Relaxed structures from a DFT study of Ti (P63/mmc); in tension along [10-10]

They can include metastable forms, forms that only their symmetry keeps from distorting, and reference structures, such as a clean host or a free molecule. Many lattices were held, and may come from another functional.

The crystal (Ti), relaxed in r2SCAN with its tensile strain held at 1% and its other strains free:
{"group": "Cmcm", "cell": {"a": 2.925, "b": 5.136, "c": 4.626}, "sites": [["Ti", "4c", 0, 0.1644, 0.25]]}

The crystal (Ti), relaxed in r2SCAN with its tensile strain held at 2.5% and its other strains free:
{"group": "Cmcm", "cell": {"a": 2.911, "b": 5.212, "c": 4.606}, "sites": [["Ti", "4c", 0, 0.3388, 0.75]]}

The crystal (Ti), relaxed in r2SCAN with its tensile strain held at 5% and its other strains free:
{"group": "Cmcm", "cell": {"a": 2.888, "b": 5.339, "c": 4.568}, "sites": [["Ti", "4c", 0, 0.3441, 0.25]]}

The crystal (Ti), relaxed in r2SCAN with its tensile strain held at 7.5% and its other strains free:
{"group": "Cmcm", "cell": {"a": 2.871, "b": 5.467, "c": 4.521}, "sites": [["Ti", "4c", 0, 0.1526, 0.25]]}

The crystal (Ti), relaxed in r2SCAN with its tensile strain held at 10% and its other strains free:
{"group": "Cmcm", "cell": {"a": 2.861, "b": 5.594, "c": 4.459}, "sites": [["Ti", "4c", 0, 0.3486, 0.75]]}

The crystal (Ti), relaxed in r2SCAN with its tensile strain held at 12.5% and its other strains free:
{"group": "Cmcm", "cell": {"a": 2.856, "b": 5.721, "c": 4.381}, "sites": [["Ti", "4c", 0, 0.1511, 0.25]]}

The crystal (Ti), relaxed in r2SCAN with its tensile strain held at 15% and its other strains free:
{"group": "Cmcm", "cell": {"a": 2.856, "b": 5.848, "c": 4.303}, "sites": [["Ti", "4c", 0, 0.1506, 0.25]]}

The crystal (Ti), relaxed in r2SCAN with its tensile strain held at 17.5% and its other strains free:
{"group": "Cmcm", "cell": {"a": 2.86, "b": 5.975, "c": 4.223}, "sites": [["Ti", "4c", 0, 0.3502, 0.75]]}

The crystal (Ti), relaxed in r2SCAN with its tensile strain held at 22.5% and its other strains free:
{"group": "Cmcm", "cell": {"a": 2.865, "b": 6.229, "c": 4.061}, "sites": [["Ti", "4c", 0, 0.3531, 0.75]]}

The crystal (Ti), relaxed in r2SCAN with its tensile strain held at 25% and its other strains free:
{"group": "Cmcm", "cell": {"a": 2.866, "b": 6.357, "c": 3.977}, "sites": [["Ti", "4c", 0, 0.3546, 0.25]]}

The crystal (Ti), relaxed in r2SCAN with its tensile strain held at 20% and its other strains free:
{"group": "Cmcm", "cell": {"a": 2.862, "b": 6.102, "c": 4.144}, "sites": [["Ti", "4c", 0, 0.3516, 0.75]]}

The crystal (Ti), relaxed in PBEsol with its tensile strain held at 1% and its other strains free:
{"group": "Cmcm", "cell": {"a": 2.891, "b": 5.076, "c": 4.577}, "sites": [["Ti", "4c", 0, 0.3359, 0.25]]}

The crystal (Ti), relaxed in PBEsol with its tensile strain held at 2.5% and its other strains free:
{"group": "Cmcm", "cell": {"a": 2.875, "b": 5.152, "c": 4.557}, "sites": [["Ti", "4c", 0, 0.3393, 0.25]]}

The crystal (Ti), relaxed in PBEsol with its tensile strain held at 5% and its other strains free:
{"group": "Cmcm", "cell": {"a": 2.854, "b": 5.277, "c": 4.516}, "sites": [["Ti", "4c", 0, 0.3442, 0.75]]}

The crystal (Ti), relaxed in PBEsol with its tensile strain held at 7.5% and its other strains free:
{"group": "Cmcm", "cell": {"a": 2.839, "b": 5.403, "c": 4.463}, "sites": [["Ti", "4c", 0, 0.3467, 0.75]]}

The crystal (Ti), relaxed in PBEsol with its tensile strain held at 10% and its other strains free:
{"group": "Cmcm", "cell": {"a": 2.83, "b": 5.529, "c": 4.392}, "sites": [["Ti", "4c", 0, 0.3472, 0.25]]}

The crystal (Ti), relaxed in PBEsol with its tensile strain held at 12.5% and its other strains free:
{"group": "Cmcm", "cell": {"a": 2.825, "b": 5.654, "c": 4.32}, "sites": [["Ti", "4c", 0, 0.3477, 0.25]]}

The crystal (Ti), relaxed in PBEsol with its tensile strain held at 15% and its other strains free:
{"group": "Cmcm", "cell": {"a": 2.823, "b": 5.78, "c": 4.252}, "sites": [["Ti", "4c", 0, 0.3487, 0.25]]}

The crystal (Ti), relaxed in PBEsol with its tensile strain held at 17.5% and its other strains free:
{"group": "Cmcm", "cell": {"a": 2.823, "b": 5.906, "c": 4.182}, "sites": [["Ti", "4c", 0, 0.3498, 0.25]]}

The crystal (Ti), relaxed in PBEsol with its tensile strain held at 22.5% and its other strains free:
{"group": "Cmcm", "cell": {"a": 2.828, "b": 6.157, "c": 4.025}, "sites": [["Ti", "4c", 0, 0.3531, 0.25]]}

The crystal (Ti), relaxed in PBEsol with its tensile strain held at 25% and its other strains free:
{"group": "Cmcm", "cell": {"a": 2.831, "b": 6.283, "c": 3.944}, "sites": [["Ti", "4c", 0, 0.3545, 0.25]]}

The crystal (Ti), relaxed in PBEsol with its tensile strain held at 20% and its other strains free:
{"group": "Cmcm", "cell": {"a": 2.825, "b": 6.031, "c": 4.107}, "sites": [["Ti", "4c", 0, 0.3513, 0.75]]}

The crystal (Ti), relaxed in RPBE with its tensile strain held at 1% and its other strains free:
{"group": "Cmcm", "cell": {"a": 2.955, "b": 5.188, "c": 4.681}, "sites": [["Ti", "4c", 0, 0.1645, 0.75]]}

The crystal (Ti), relaxed in RPBE with its tensile strain held at 2.5% and its other strains free:
{"group": "Cmcm", "cell": {"a": 2.941, "b": 5.265, "c": 4.662}, "sites": [["Ti", "4c", 0, 0.3386, 0.75]]}

The crystal (Ti), relaxed in RPBE with its tensile strain held at 5% and its other strains free:
{"group": "Cmcm", "cell": {"a": 2.92, "b": 5.393, "c": 4.622}, "sites": [["Ti", "4c", 0, 0.3431, 0.75]]}

The crystal (Ti), relaxed in RPBE with its tensile strain held at 7.5% and its other strains free:
{"group": "Cmcm", "cell": {"a": 2.905, "b": 5.522, "c": 4.574}, "sites": [["Ti", "4c", 0, 0.3456, 0.75]]}

The crystal (Ti), relaxed in RPBE with its tensile strain held at 10% and its other strains free:
{"group": "Cmcm", "cell": {"a": 2.895, "b": 5.65, "c": 4.51}, "sites": [["Ti", "4c", 0, 0.3467, 0.75]]}

The crystal (Ti), relaxed in RPBE with its tensile strain held at 12.5% and its other strains free:
{"group": "Cmcm", "cell": {"a": 2.89, "b": 5.779, "c": 4.438}, "sites": [["Ti", "4c", 0, 0.347, 0.75]]}

The crystal (Ti), relaxed in RPBE with its tensile strain held at 15% and its other strains free:
{"group": "Cmcm", "cell": {"a": 2.886, "b": 5.907, "c": 4.37}, "sites": [["Ti", "4c", 0, 0.3483, 0.75]]}

The crystal (Ti), relaxed in RPBE with its tensile strain held at 17.5% and its other strains free:
{"group": "Cmcm", "cell": {"a": 2.888, "b": 6.035, "c": 4.3}, "sites": [["Ti", "4c", 0, 0.1509, 0.25]]}

The crystal (Ti), relaxed in RPBE with its tensile strain held at 22.5% and its other strains free:
{"group": "Cmcm", "cell": {"a": 2.892, "b": 6.292, "c": 4.149}, "sites": [["Ti", "4c", 0, 0.1484, 0.25]]}

The crystal (Ti), relaxed in RPBE with its tensile strain held at 25% and its other strains free:
{"group": "Cmcm", "cell": {"a": 2.894, "b": 6.421, "c": 4.064}, "sites": [["Ti", "4c", 0, 0.3533, 0.75]]}

The crystal (Ti), relaxed in RPBE with its tensile strain held at 20% and its other strains free:
{"group": "Cmcm", "cell": {"a": 2.889, "b": 6.164, "c": 4.225}, "sites": [["Ti", "4c", 0, 0.3503, 0.75]]}
